Relaxed structures from a DFT study of these cases:
- (cyclopentadienyl)tris(dimethylamido)hafnium adsorbed on a full inhibitor layer of pivalic acid (bound by tBuCOOH → C5H9O2* + ½ H2; 3.4 per nm²) on bare Cu(111)
- the reaction HfCp(NMe2)3 → C11H22HfN3* + H* (by C-H scission; HfCp(NMe2)3 = (cyclopentadienyl)tris(dimethylamido)hafnium) at a full inhibitor layer of pivalic acid (bound by tBuCOOH → C5H9O2* + ½ H2; 3.4 per nm²) on bare Cu(111)
- the reaction [C5H9O2]* + HfCp(NMe2)3 → NMe2* + [C5H9O2]Hf(C5H5)(NMe2)2* (HfCp(NMe2)3 = (cyclopentadienyl)tris(dimethylamido)hafnium) at a full inhibitor layer of pivalic acid (bound by tBuCOOH → C5H9O2* + ½ H2; 3.4 per nm²) on bare Cu(111)
- the reaction HfCp(NMe2)3 → Hf(C5H5)(NMe2)2* + NMe2* (HfCp(NMe2)3 = (cyclopentadienyl)tris(dimethylamido)hafnium) at a full inhibitor layer of pivalic acid (bound by tBuCOOH → C5H9O2* + ½ H2; 3.4 per nm²) on bare Cu(111)
- (cyclopentadienyl)tris(dimethylamido)hafnium adsorbed on a full inhibitor layer of pivalic acid (bound by tBuCOOH → C5H9O2* + ½ H2; 3.4 per nm²), less one molecule per cell, on bare Cu(111)
- the reaction HfCp(NMe2)3 → C11H22HfN3* + H* (by C-H scission; HfCp(NMe2)3 = (cyclopentadienyl)tris(dimethylamido)hafnium) at a full inhibitor layer of pivalic acid (bound by tBuCOOH → C5H9O2* + ½ H2; 3.4 per nm²), less one molecule per cell, on bare Cu(111)
- the reaction [C5H9O2]* + HfCp(NMe2)3 → NMe2* + [C5H9O2]Hf(C5H5)(NMe2)2* (HfCp(NMe2)3 = (cyclopentadienyl)tris(dimethylamido)hafnium) at a full inhibitor layer of pivalic acid (bound by tBuCOOH → C5H9O2* + ½ H2; 3.4 per nm²), less one molecule per cell, on bare Cu(111)

They can include metastable forms and reference structures, such as a clean host or a free molecule. Learned potentials proposed many of the starting structures, and made any amorphous part.

A slab (C25Cu108H45O10), relaxed in r2SCAN+rVV10 with the first 54 atoms held:
188
Lattice="13.0813 0 0 -6.5407 11.3288 0 0 0 25" pbc="T T F"
Cu 2.907 0 6
Cu 7.267 0 6
Cu 11.628 0 6
Cu 0.727 1.259 6
Cu 5.087 1.259 6
Cu 9.448 1.259 6
Cu -1.454 2.518 6
Cu 2.907 2.518 6
Cu 7.267 2.518 6
Cu 0.727 3.776 6
Cu 5.087 3.776 6
Cu 9.448 3.776 6
Cu -1.454 5.035 6
Cu 2.907 5.035 6
Cu 7.267 5.035 6
Cu -3.634 6.294 6
Cu 0.727 6.294 6
Cu 5.087 6.294 6
Cu -1.454 7.553 6
Cu 2.907 7.553 6
Cu 7.267 7.553 6
Cu -3.634 8.811 6
Cu 0.727 8.811 6
Cu 5.087 8.811 6
Cu -5.814 10.07 6
Cu -1.453 10.07 6
Cu 2.907 10.07 6
Cu 1.454 0 8.056
Cu 5.814 0 8.056
Cu 10.174 0 8.056
Cu -0.727 1.259 8.056
Cu 3.634 1.259 8.056
Cu 7.994 1.259 8.056
Cu 1.454 2.518 8.056
Cu 5.814 2.518 8.056
Cu 10.174 2.518 8.056
Cu -0.727 3.776 8.056
Cu 3.634 3.776 8.056
Cu 7.994 3.776 8.056
Cu -2.907 5.035 8.056
Cu 1.454 5.035 8.056
Cu 5.814 5.035 8.056
Cu -0.727 6.294 8.056
Cu 3.634 6.294 8.056
Cu 7.994 6.294 8.056
Cu -2.907 7.553 8.056
Cu 1.454 7.553 8.056
Cu 5.814 7.553 8.056
Cu -5.087 8.811 8.056
Cu -0.727 8.811 8.056
Cu 3.634 8.811 8.056
Cu -2.907 10.07 8.056
Cu 1.454 10.07 8.056
Cu 5.814 10.07 8.056
Cu 2.193 1.252 10.101
Cu 6.534 1.258 10.101
Cu 10.893 1.261 10.081
Cu 0.001 2.516 10.084
Cu 4.344 2.527 10.111
Cu 8.691 2.508 10.116
Cu 2.175 3.788 10.124
Cu 6.524 3.754 10.122
Cu 10.893 3.766 10.063
Cu 0.002 5.016 10.093
Cu 8.714 5.022 10.08
Cu -2.184 6.282 10.087
Cu 2.196 6.258 10.115
Cu 6.517 6.285 10.13
Cu 0.003 7.542 10.101
Cu 4.354 7.517 10.083
Cu 8.694 7.527 10.13
Cu -2.173 8.804 10.108
Cu 2.153 8.792 10.11
Cu 6.55 8.779 10.09
Cu -0.017 10.042 10.121
Cu -4.346 10.079 10.126
Cu 4.35 10.055 10.064
Cu -2.193 11.299 10.144
Cu 2.174 11.322 10.083
Cu 6.533 11.311 10.072
Cu 4.348 5.014 10.178
Cu 5.059 8.846 12.04
Cu 0.652 1.229 12.052
Cu 5.096 1.234 12.085
Cu 9.472 1.231 12.136
Cu 2.898 2.543 12.09
Cu 11.597 2.503 12.138
Cu 0.663 3.749 12.149
Cu 9.461 3.771 12.098
Cu -1.447 5.017 12.141
Cu 7.308 5.03 12.083
Cu 0.728 6.237 12.077
Cu -1.463 7.5 12.113
Cu 2.907 7.536 12.08
Cu -3.625 8.78 12.105
Cu 2.908 10.072 12.103
Cu 7.25 10.064 12.092
Cu 0.753 11.313 12.078
Cu 5.068 11.317 12.107
Cu 7.311 2.472 12.223
Cu 5.12 3.744 12.178
Cu -3.607 6.256 12.158
Cu 5.083 6.283 12.165
Cu 7.293 7.544 12.239
Cu 0.746 8.742 12.19
Cu -1.461 10.034 12.209
Cu -3.668 11.327 12.253
O 2.218 2.67 13.911
Cu 10.844 3.801 14.026
O 4.755 6.87 14.019
O 5.213 3.624 14.109
O 6.728 7.929 14.104
O 0.575 8.722 14.135
O -1.183 10.115 14.146
O 2.611 0.479 14.162
O 7.24 2.674 14.176
C 2.172 1.587 14.585
C 5.608 7.612 14.604
C 6.259 3.255 14.724
C -0.197 9.554 14.703
H -0.471 1.659 14.833
H 4.895 10.133 14.83
H 3.452 9.113 14.985
H 0.13 0.023 15.181
H 2.061 10.667 15.19
H 7.386 0.613 15.296
H -1.206 6.023 15.332
H 6.486 5.702 15.412
H -2.964 6.13 15.544
C 4.351 9.46 15.499
C 0.039 1.036 15.576
H 0.728 3.65 15.744
H 8.07 4.959 15.707
O 10.544 3.515 15.792
C 1.268 11.08 15.812
C 1.43 1.607 15.915
C 5.21 8.258 15.927
C 7.047 5.056 16.081
C -2.003 6.243 16.052
H 7.049 9.404 16.11
C 0.194 10.013 16.1
C 6.385 3.674 16.187
H 3.526 6.909 16.211
H 5.116 0.122 16.258
H 4.35 4.44 16.262
H -1.905 7.295 16.339
H 1.649 8.429 16.388
H 4.052 10.031 16.381
H -0.587 1.032 16.471
H 8.252 2.608 16.536
C 1.268 3.022 16.456
H -4.261 11.032 16.532
H 8.256 0.096 16.747
H 2.233 3.49 16.655
C 6.438 8.727 16.703
H 4.531 2.785 16.849
C 5.001 3.771 16.821
C 4.352 7.329 16.785
C -0.994 10.629 16.831
C 2.118 0.701 16.936
C 0.803 8.872 16.907
C 7.289 2.773 17.018
C -2.088 3.846 16.972
H 7.064 7.882 16.996
H -1.783 9.891 16.993
H 7.079 5.517 17.07
H 0.072 8.087 17.09
H 3.085 1.108 17.236
H 6.814 1.815 17.215
H 4.942 6.51 17.191
C -1.908 5.351 17.289
H 0.274 5.486 17.306
H 0.691 2.984 17.38
H 3.941 7.896 17.623
H 6.118 9.249 17.608
H 1.493 0.627 17.828
O 11.196 3.019 17.848
H 5.088 4.129 17.85
H 9.068 5.543 17.83
H -0.674 11.004 17.806
H 1.144 9.252 17.873
H 7.473 3.257 17.981
C -0.567 5.559 17.999
C -3.032 5.709 18.274
H -0.54 6.549 18.46
H -2.957 6.763 18.555
H -0.441 4.813 18.783
H 10.13 5.098 19.173

A slab (C31Cu108H59HfN3O8), relaxed in r2SCAN+rVV10 with the first 54 atoms held:
210
Lattice="13.0813 0 0 -6.5407 11.3288 0 0 0 27.5" pbc="T T F"
Cu 2.907 0 6
Cu 7.267 0 6
Cu 11.628 0 6
Cu 0.727 1.259 6
Cu 5.087 1.259 6
Cu 9.448 1.259 6
Cu -1.454 2.518 6
Cu 2.907 2.518 6
Cu 7.267 2.518 6
Cu 0.727 3.776 6
Cu 5.087 3.776 6
Cu 9.448 3.776 6
Cu -1.454 5.035 6
Cu 2.907 5.035 6
Cu 7.267 5.035 6
Cu -3.634 6.294 6
Cu 0.727 6.294 6
Cu 5.087 6.294 6
Cu -1.454 7.553 6
Cu 2.907 7.553 6
Cu 7.267 7.553 6
Cu -3.634 8.811 6
Cu 0.727 8.811 6
Cu 5.087 8.811 6
Cu -5.814 10.07 6
Cu -1.453 10.07 6
Cu 2.907 10.07 6
Cu 1.454 0 8.055
Cu 5.814 0 8.055
Cu 10.174 0 8.055
Cu -0.727 1.259 8.055
Cu 3.634 1.259 8.055
Cu 7.994 1.259 8.055
Cu 1.454 2.518 8.055
Cu 5.814 2.518 8.055
Cu 10.174 2.518 8.055
Cu -0.727 3.776 8.055
Cu 3.634 3.776 8.055
Cu 7.994 3.776 8.055
Cu -2.907 5.035 8.055
Cu 1.454 5.035 8.055
Cu 5.814 5.035 8.055
Cu -0.727 6.294 8.055
Cu 3.634 6.294 8.055
Cu 7.994 6.294 8.055
Cu -2.907 7.553 8.055
Cu 1.454 7.553 8.055
Cu 5.814 7.553 8.055
Cu -5.087 8.811 8.055
Cu -0.727 8.811 8.055
Cu 3.634 8.811 8.055
Cu -2.907 10.07 8.055
Cu 1.454 10.07 8.055
Cu 5.814 10.07 8.055
Cu 0.011 0.006 10.112
Cu 6.519 1.231 10.122
Cu 2.168 1.261 10.114
Cu 10.917 1.266 10.11
Cu 8.72 2.504 10.067
Cu 2.15 3.748 10.148
Cu 10.912 3.745 10.104
Cu 6.508 3.761 10.094
Cu 0.005 5.001 10.104
Cu 4.357 4.998 10.118
Cu 8.715 5.017 10.075
Cu -2.19 6.282 10.065
Cu 2.171 6.271 10.07
Cu 6.531 6.28 10.093
Cu -0.011 7.548 10.087
Cu 4.353 7.542 10.08
Cu 8.709 7.538 10.082
Cu -2.185 8.825 10.109
Cu 2.169 8.805 10.074
Cu 6.525 8.791 10.109
Cu -4.371 10.061 10.079
Cu -0.03 10.062 10.118
Cu 4.36 10.058 10.075
Cu 2.155 11.313 10.085
Cu 4.37 0.003 10.158
Cu -0.003 2.503 10.206
Cu 4.347 2.504 10.168
Cu 7.312 2.505 12.046
Cu 9.432 1.231 12.082
Cu 9.423 3.776 12.098
Cu 7.289 5.029 12.098
Cu -1.496 5.062 12.067
Cu 2.89 5.066 12.106
Cu 0.716 6.307 12.102
Cu 5.078 6.312 12.104
Cu 9.436 6.276 12.114
Cu -1.48 7.517 12.094
Cu 2.897 7.529 12.085
Cu -3.674 8.766 12.106
Cu 0.738 8.76 12.09
Cu 2.937 10.044 12.079
Cu 7.25 10.004 12.113
Cu -3.663 11.266 12.084
Cu 0.728 11.301 12.149
Cu 5.056 11.29 12.093
Cu 0.693 1.179 12.222
Cu 5.082 1.247 12.237
Cu 2.867 2.518 12.168
Cu 5.089 3.825 12.223
Cu 7.268 7.511 12.15
Cu 5.059 8.797 12.152
Cu -1.521 10.018 12.248
Cu 11.565 2.486 12.26
Cu 0.675 3.818 12.275
O 0.956 10.197 13.853
O 5.667 1.489 14.138
O 2.79 2.365 14.098
O 1.006 1.007 14.172
O 11.421 2.873 14.219
O 5.624 3.729 14.158
O 0.218 4.096 14.226
O -1.202 9.783 14.26
C 5.966 2.61 14.644
C -0.001 9.783 14.606
C 1.966 1.633 14.709
H 8.742 2.458 14.673
C -0.863 3.698 14.751
H 3.842 7.793 14.832
H 1.822 7.915 14.751
H 7.92 0.909 14.922
H -3.002 5.213 14.933
H 5.836 5.988 14.856
H -1.59 6.273 14.948
C 5.947 7.065 14.888
C 4.897 8.021 14.854
C 5.474 9.314 14.94
H 4.949 10.259 14.941
H 0.265 7.13 14.992
C 7.175 7.771 14.988
C 6.882 9.156 15.029
H 8.158 7.327 15.058
H -5.491 9.97 15.078
C 8.173 1.857 15.392
H 7.715 4.579 15.524
C -2.172 5.571 15.55
C 1.013 7.765 15.47
H 4.102 0.457 15.729
C 6.905 2.59 15.861
C 0.436 9.119 15.912
H 2.373 10.084 15.894
H -3.776 10.663 15.916
C -1.324 4.385 16.05
C 2.212 1.433 16.199
H 8.822 1.65 16.244
H 4.127 5.62 16.227
C 3.197 0.259 16.302
H 3.77 2.936 16.256
H 9.955 3.245 16.348
C 7.239 4.004 16.323
H 0.647 5.263 16.279
H 1.412 7.244 16.341
H -2.587 6.108 16.407
H -1.548 8.368 16.36
H 0.481 0.17 16.605
H 2.175 3.549 16.643
H 6.343 4.539 16.643
C 1.564 9.886 16.598
H 5.99 0.806 16.7
H 0.176 1.897 16.754
C 2.842 2.698 16.771
C 0.915 1.114 16.928
C 10.857 3.493 16.892
C -0.153 4.872 16.899
C -0.746 8.917 16.853
C 6.292 1.802 17.02
H 1.227 10.837 17.009
H 4.246 10.828 16.99
H 11.352 2.565 17.176
H 7.926 3.961 17.17
Hf 5.944 8.175 17.206
H -1.151 9.874 17.185
C 3.867 5.749 17.278
H 3.464 0.099 17.351
H 5.422 2.308 17.438
H 2.77 5.792 17.352
H -4.401 9.052 17.447
H 1.963 9.281 17.417
H 0.246 4.057 17.505
H -0.49 5.658 17.581
H -3.475 7.572 17.742
H -0.424 8.356 17.734
H 7.038 1.701 17.813
H 3.042 2.567 17.838
H 10.579 4.025 17.806
H 4.178 4.839 17.811
N 4.476 6.926 17.858
H 1.102 1.051 18.003
C 4.619 10.9 18.011
H 11.595 0.572 18.138
C -4.298 8.195 18.122
N 7.543 7.454 18.223
N 5.592 9.868 18.304
H 3.751 10.839 18.687
H 8.467 5.64 18.785
H 6.732 5.757 19.138
C 7.665 6.321 19.109
H -3.982 8.592 19.099
C 3.965 7.112 19.207
H 2.873 7.255 19.201
C 6.149 10.093 19.625
H 4.417 7.981 19.686
H 6.65 11.07 19.688
H 4.169 6.232 19.835
H 6.87 9.318 19.883
H 7.91 6.639 20.134
H 5.36 10.094 20.395

A slab (C31Cu108H59HfN3O8), relaxed in r2SCAN+rVV10 with the first 54 atoms held:
210
Lattice="13.0813 0 0 -6.5407 11.3288 0 0 0 27.5" pbc="T T F"
Cu 2.907 0 6
Cu 7.267 0 6
Cu 11.628 0 6
Cu 0.727 1.259 6
Cu 5.087 1.259 6
Cu 9.448 1.259 6
Cu -1.454 2.518 6
Cu 2.907 2.518 6
Cu 7.267 2.518 6
Cu 0.727 3.776 6
Cu 5.087 3.776 6
Cu 9.448 3.776 6
Cu -1.454 5.035 6
Cu 2.907 5.035 6
Cu 7.267 5.035 6
Cu -3.634 6.294 6
Cu 0.727 6.294 6
Cu 5.087 6.294 6
Cu -1.454 7.553 6
Cu 2.907 7.553 6
Cu 7.267 7.553 6
Cu -3.634 8.811 6
Cu 0.727 8.811 6
Cu 5.087 8.811 6
Cu -5.814 10.07 6
Cu -1.453 10.07 6
Cu 2.907 10.07 6
Cu 1.454 0 8.055
Cu 5.814 0 8.055
Cu 10.174 0 8.055
Cu -0.727 1.259 8.055
Cu 3.634 1.259 8.055
Cu 7.994 1.259 8.055
Cu 1.454 2.518 8.055
Cu 5.814 2.518 8.055
Cu 10.174 2.518 8.055
Cu -0.727 3.776 8.055
Cu 3.634 3.776 8.055
Cu 7.994 3.776 8.055
Cu -2.907 5.035 8.055
Cu 1.454 5.035 8.055
Cu 5.814 5.035 8.055
Cu -0.727 6.294 8.055
Cu 3.634 6.294 8.055
Cu 7.994 6.294 8.055
Cu -2.907 7.553 8.055
Cu 1.454 7.553 8.055
Cu 5.814 7.553 8.055
Cu -5.087 8.811 8.055
Cu -0.727 8.811 8.055
Cu 3.634 8.811 8.055
Cu -2.907 10.07 8.055
Cu 1.454 10.07 8.055
Cu 5.814 10.07 8.055
Cu 0.009 0.006 10.11
Cu 2.168 1.238 10.125
Cu 6.52 1.224 10.13
Cu 10.916 1.265 10.111
Cu 4.368 2.499 10.135
Cu 8.721 2.503 10.068
Cu 10.912 3.745 10.103
Cu 2.144 3.759 10.118
Cu 6.512 3.761 10.097
Cu -0.001 5.005 10.1
Cu 4.356 5.003 10.107
Cu 8.716 5.018 10.077
Cu -2.192 6.283 10.067
Cu 2.17 6.275 10.07
Cu 6.532 6.28 10.092
Cu -0.012 7.547 10.086
Cu 4.354 7.547 10.079
Cu 8.708 7.541 10.081
Cu -2.184 8.827 10.11
Cu 2.17 8.807 10.072
Cu 6.531 8.795 10.109
Cu -4.357 10.075 10.105
Cu -0.029 10.064 10.116
Cu 4.362 10.058 10.079
Cu 2.156 11.314 10.088
Cu 4.355 0.002 10.196
Cu -0.002 2.499 10.194
Cu 9.435 1.23 12.088
Cu 2.885 2.537 12.085
Cu 7.316 2.501 12.051
Cu 9.42 3.774 12.101
Cu 7.28 5.023 12.099
Cu -1.491 5.055 12.068
Cu 2.886 5.054 12.105
Cu 0.717 6.302 12.1
Cu 5.073 6.314 12.09
Cu 9.435 6.269 12.118
Cu -1.476 7.509 12.097
Cu 2.895 7.524 12.083
Cu 7.266 7.511 12.149
Cu -3.67 8.748 12.098
Cu 0.749 8.753 12.084
Cu 2.937 10.042 12.081
Cu 7.237 10.011 12.107
Cu 5.059 11.292 12.098
Cu 0.694 1.207 12.224
Cu 11.565 2.492 12.245
Cu 0.713 3.798 12.249
Cu 5.056 3.827 12.211
Cu 5.058 8.795 12.159
Cu -1.487 10.004 12.228
Cu -3.66 11.28 12.186
Cu 0.732 11.295 12.166
Cu 5.087 1.288 12.251
O 0.959 10.241 13.898
O 2.855 0.075 14.131
O 5.686 1.596 14.15
O 5.593 3.833 14.147
O 0.879 1.128 14.191
O -1.602 2.859 14.205
O 0.264 4.103 14.168
O -1.2 9.761 14.221
C 5.991 2.729 14.626
H 5.197 6.341 14.62
C -0.011 9.787 14.608
C 1.94 0.705 14.73
H 8.786 2.335 14.735
C -0.788 3.671 14.727
H 3.903 8.718 14.737
C 5.649 7.317 14.756
C 4.971 8.571 14.805
H -1.421 6.207 14.939
H 1.946 8.032 14.858
H -2.893 5.237 15.042
H 7.808 6.818 15.016
H 0.427 7.149 14.97
C 7.03 7.566 14.969
H 7.812 0.902 15.086
C 5.934 9.58 15.065
H 5.743 10.641 15.148
H 7.908 4.594 15.239
C 7.203 8.957 15.162
H -4.933 9.457 15.32
C 8.14 1.859 15.483
H 3.672 2.535 15.54
C 1.096 7.823 15.51
H 2.027 3.179 15.614
C -2.003 5.555 15.594
C 6.943 2.752 15.83
C 0.392 9.125 15.927
C 2.74 2.515 16.105
C 7.413 4.172 16.118
C -1.189 4.33 16.054
H 2.239 10.25 16.053
H 4.106 0.084 16.191
C 2.189 1.08 16.189
H 0.758 5.261 16.239
H -1.593 8.304 16.237
H 10.117 3.143 16.339
H 8.739 1.676 16.377
H 6.587 4.828 16.393
H 4.486 5.398 16.398
H 1.463 7.312 16.402
H 0.116 1.624 16.464
H -2.319 6.132 16.463
C 1.401 9.976 16.694
C 3.22 0.154 16.821
C -0.82 8.824 16.8
H 5.861 1.172 16.86
C 10.992 3.444 16.901
H 8.128 4.165 16.944
C 0.024 4.767 16.868
H -3.722 10.473 16.948
C 0.89 1.059 16.982
H 2.825 5.568 16.972
H 4.154 10.709 17.048
H 0.533 0.036 17.125
C 6.218 2.183 17.054
H 2.935 2.889 17.114
H -4.163 7.995 17.133
H 0.95 10.892 17.078
H 11.51 2.546 17.239
Hf 5.787 8.112 17.183
H -1.253 9.744 17.195
H 5.364 2.802 17.333
H 0.502 3.91 17.344
C 3.879 5.665 17.265
H 1.783 9.402 17.541
H -0.518 8.199 17.645
H -0.29 5.459 17.655
H 3.501 0.528 17.809
H 10.668 3.999 17.787
N 4.18 6.995 17.76
H 6.91 2.155 17.9
H 9.226 6.42 17.885
H 1.048 1.501 17.97
H 4.064 4.905 18.042
C 8.706 7.381 18.01
H 11.554 0.47 18.145
C 4.556 10.803 18.059
N 7.284 7.177 18.19
N 5.513 9.755 18.35
H 2.251 7.23 18.602
H 3.704 10.777 18.757
C 3.314 7.304 18.882
H -3.924 7.88 18.882
H 7.535 5.282 19.094
C 7.049 6.252 19.283
H 3.504 8.311 19.256
H 5.982 6.077 19.423
C 6.14 9.988 19.637
H 3.468 6.596 19.713
H 6.661 10.957 19.657
H 6.864 9.204 19.861
H 7.461 6.638 20.228
H 5.393 10.008 20.445

A slab (C20Cu108H36O8), relaxed in r2SCAN+rVV10 with the first 54 atoms held:
172
Lattice="13.0813 0 0 -6.5407 11.3288 0 0 0 25" pbc="T T F"
Cu 2.907 0 6
Cu 7.267 0 6
Cu 11.628 0 6
Cu 0.727 1.259 6
Cu 5.087 1.259 6
Cu 9.448 1.259 6
Cu -1.454 2.518 6
Cu 2.907 2.518 6
Cu 7.267 2.518 6
Cu 0.727 3.776 6
Cu 5.087 3.776 6
Cu 9.448 3.776 6
Cu -1.454 5.035 6
Cu 2.907 5.035 6
Cu 7.267 5.035 6
Cu -3.634 6.294 6
Cu 0.727 6.294 6
Cu 5.087 6.294 6
Cu -1.454 7.553 6
Cu 2.907 7.553 6
Cu 7.267 7.553 6
Cu -3.634 8.811 6
Cu 0.727 8.811 6
Cu 5.087 8.811 6
Cu -5.814 10.07 6
Cu -1.453 10.07 6
Cu 2.907 10.07 6
Cu 1.454 0 8.056
Cu 5.814 0 8.056
Cu 10.174 0 8.056
Cu -0.727 1.259 8.056
Cu 3.634 1.259 8.056
Cu 7.994 1.259 8.056
Cu 1.454 2.518 8.056
Cu 5.814 2.518 8.056
Cu 10.174 2.518 8.056
Cu -0.727 3.776 8.056
Cu 3.634 3.776 8.056
Cu 7.994 3.776 8.056
Cu -2.907 5.035 8.056
Cu 1.454 5.035 8.056
Cu 5.814 5.035 8.056
Cu -0.727 6.294 8.056
Cu 3.634 6.294 8.056
Cu 7.994 6.294 8.056
Cu -2.907 7.553 8.056
Cu 1.454 7.553 8.056
Cu 5.814 7.553 8.056
Cu -5.087 8.811 8.056
Cu -0.727 8.811 8.056
Cu 3.634 8.811 8.056
Cu -2.907 10.07 8.056
Cu 1.454 10.07 8.056
Cu 5.814 10.07 8.056
Cu 0.006 0.006 10.105
Cu 2.171 1.229 10.129
Cu 6.521 1.23 10.144
Cu 10.912 1.26 10.109
Cu 4.364 2.498 10.118
Cu 8.713 2.501 10.081
Cu 10.905 3.747 10.098
Cu 2.149 3.759 10.12
Cu 6.514 3.762 10.102
Cu -0.002 5.001 10.103
Cu 4.356 5.006 10.1
Cu 8.714 5.02 10.081
Cu -2.196 6.282 10.075
Cu 2.17 6.28 10.08
Cu 6.529 6.274 10.086
Cu -0.02 7.538 10.076
Cu 4.348 7.538 10.078
Cu 8.712 7.543 10.084
Cu -2.178 8.828 10.122
Cu 2.173 8.804 10.078
Cu 6.529 8.794 10.076
Cu -4.357 10.064 10.095
Cu -0.016 10.074 10.126
Cu 4.354 10.061 10.078
Cu 2.154 11.313 10.103
Cu 0.002 2.496 10.185
Cu -2.184 11.321 10.194
Cu 9.438 1.244 12.093
Cu 2.877 2.52 12.084
Cu 7.297 2.531 12.091
Cu 9.413 3.782 12.107
Cu 7.274 5.046 12.118
Cu -1.494 5.054 12.073
Cu 2.891 5.057 12.099
Cu 0.721 6.295 12.105
Cu 5.079 6.32 12.108
Cu 9.426 6.277 12.133
Cu -1.472 7.501 12.111
Cu 2.908 7.534 12.123
Cu 7.249 7.522 12.126
Cu -3.659 8.744 12.114
Cu 0.751 8.743 12.066
Cu 5.07 8.785 12.129
Cu 2.924 10.03 12.11
Cu 7.221 9.989 12.065
Cu 5.056 11.281 12.103
Cu 0.712 1.217 12.228
Cu 5.076 1.279 12.222
Cu 11.572 2.492 12.2
Cu 0.719 3.795 12.248
Cu 5.077 3.823 12.172
Cu -1.43 10 12.24
Cu -3.644 11.276 12.186
Cu 0.757 11.324 12.21
O -1.612 2.858 14.122
O 5.097 3.787 14.123
O -0.931 9.662 14.139
O -4.035 10.803 14.056
O 0.908 10.944 14.143
O 0.711 0.81 14.167
O 5.024 1.547 14.166
O 0.321 3.993 14.178
C -5.059 11.258 14.647
C 5.112 2.675 14.726
C -0.762 3.595 14.699
C 0.13 10.099 14.676
H 2.281 8.543 14.947
H 0.819 7.537 14.956
H 6.587 9.004 14.981
H -2.712 5.366 15.15
H -1.134 6.171 15.213
H 5.565 10.412 15.326
C 1.419 8.235 15.548
C 6.377 9.792 15.712
C -1.812 5.508 15.756
H -4.102 8.941 15.835
H 7.381 2.002 15.907
H 7.227 3.768 15.949
C 0.588 9.456 15.991
C -5.449 10.639 15.99
C -1.139 4.158 16.07
C 5.342 2.714 16.233
H 10.043 3.114 16.183
H -1.286 8.386 16.236
H 2.329 10.742 16.2
H 5.307 0.556 16.416
C 6.869 2.837 16.393
H 5.012 4.855 16.404
H 0.808 5.054 16.419
H 1.789 7.705 16.43
C -4.331 9.752 16.528
H -0.025 1.07 16.561
H 6.046 9.315 16.638
H 3.761 1.327 16.744
H 3.566 3.882 16.691
H -2.1 6 16.689
H -3.414 10.323 16.676
C 10.938 3.258 16.787
C 4.647 3.93 16.847
C -0.598 8.986 16.83
C 1.481 10.399 16.794
C 4.841 1.426 16.875
C 0.107 4.39 16.924
C 0.741 0.419 16.981
H 11.36 2.276 17.003
H 0.62 3.449 17.133
H 0.927 11.275 17.135
H 1.614 1.028 17.225
H -1.152 9.831 17.239
H 7.13 2.834 17.454
H -4.633 9.321 17.486
H 10.65 3.72 17.735
H -0.236 8.382 17.666
H 1.86 9.875 17.675
H 5.061 1.429 17.946
H 4.836 3.955 17.923
H -0.181 4.841 17.877
H -6.177 11.311 17.908
